Relaxed crystal structures

AsSeBr (P21/m), relaxed in vdW-DF-cx:
{"group": "P2_1/m", "cell": {"a": 6.599, "b": 3.766, "c": 6.285, "beta": 91.26}, "sites": [["As", "2e", 0.2277, 0.25, 0.5044], ["Se", "2e", 0.9186, 0.25, 0.2579], ["Br", "2e", 0.5983, 0.25, 0.7743]]}

NbSe2Br2 (C2/m), relaxed in vdW-DF-cx:
{"group": "C2/m", "cell": {"a": 6.603, "b": 11.655, "c": 7.048, "beta": 111.4}, "sites": [["Nb", "4g", 0, 0.1262, 0], ["Se", "4i", 0.3523, 0, 0.1332], ["Se", "4i", 0.1425, 0, 0.3334], ["Br", "8j", 0.2776, 0.2914, 0.2327]]}

NbSe2Br2 (P-1), relaxed in vdW-DF-cx:
{"group": "P-1", "cell": {"a": 6.623, "b": 6.699, "c": 7.369, "alpha": 67.83, "beta": 68.15, "gamma": 60.44}, "sites": [["Nb", "2i", 0.8753, 0.2518, -0.0005], ["Se", "2i", 0.2621, 0.9617, 0.1341], ["Se", "2i", 0.9194, 0.9079, 0.3295], ["Br", "2i", 0.8297, 0.5211, 0.2294], ["Br", "2i", 0.4176, 0.351, 0.2299]]}

SeIBr (Cm), relaxed in r2SCAN+rVV10:
{"group": "Cm", "cell": {"a": 14.044, "b": 3.813, "c": 4.29, "beta": 122.86}, "sites": [["Se", "2a", 0, 0, 0], ["Br", "2a", 0.635, 0, 0.0165], ["I", "2a", 0.3554, 0, -0.0251]]}

SrSeBr (P21/c), relaxed in vdW-DF-cx:
{"group": "P2_1/c", "cell": {"a": 8.661, "b": 4.389, "c": 8.786, "beta": 90.35}, "sites": [["Sr", "4e", 0.2545, 0.6956, 0.1292], ["Se", "4e", 0.0014, 0.169, 0.1162], ["Br", "4e", 0.3757, 0.2345, 0.3738]]}

SrSeBr (P21/c), relaxed in r2SCAN:
{"group": "P2_1/c", "cell": {"a": 8.63, "b": 4.554, "c": 9.009, "beta": 91.28}, "sites": [["Sr", "4e", 0.2511, 0.6688, 0.1346], ["Se", "4e", 0.0027, 0.1515, 0.1119], ["Br", "4e", 0.377, 0.2092, 0.3691]]}

CaSeBr (P21/c), relaxed in vdW-DF-cx:
{"group": "P2_1/c", "cell": {"a": 8.252, "b": 4.244, "c": 8.573, "beta": 90.72}, "sites": [["Ca", "4e", 0.2529, 0.6899, 0.1296], ["Se", "4e", 0.002, 0.1755, 0.1184], ["Br", "4e", 0.3766, 0.2287, 0.3727]]}

SbSeBr (Pnma), relaxed in vdW-DF-cx:
{"group": "Pnma", "cell": {"a": 8.252, "b": 3.988, "c": 10.249}, "sites": [["Sb", "4c", 0.124, 0.25, 0.1348], ["Se", "4c", 0.8206, 0.25, 0.0484], ["Br", "4c", 0.5228, 0.25, 0.8162]]}
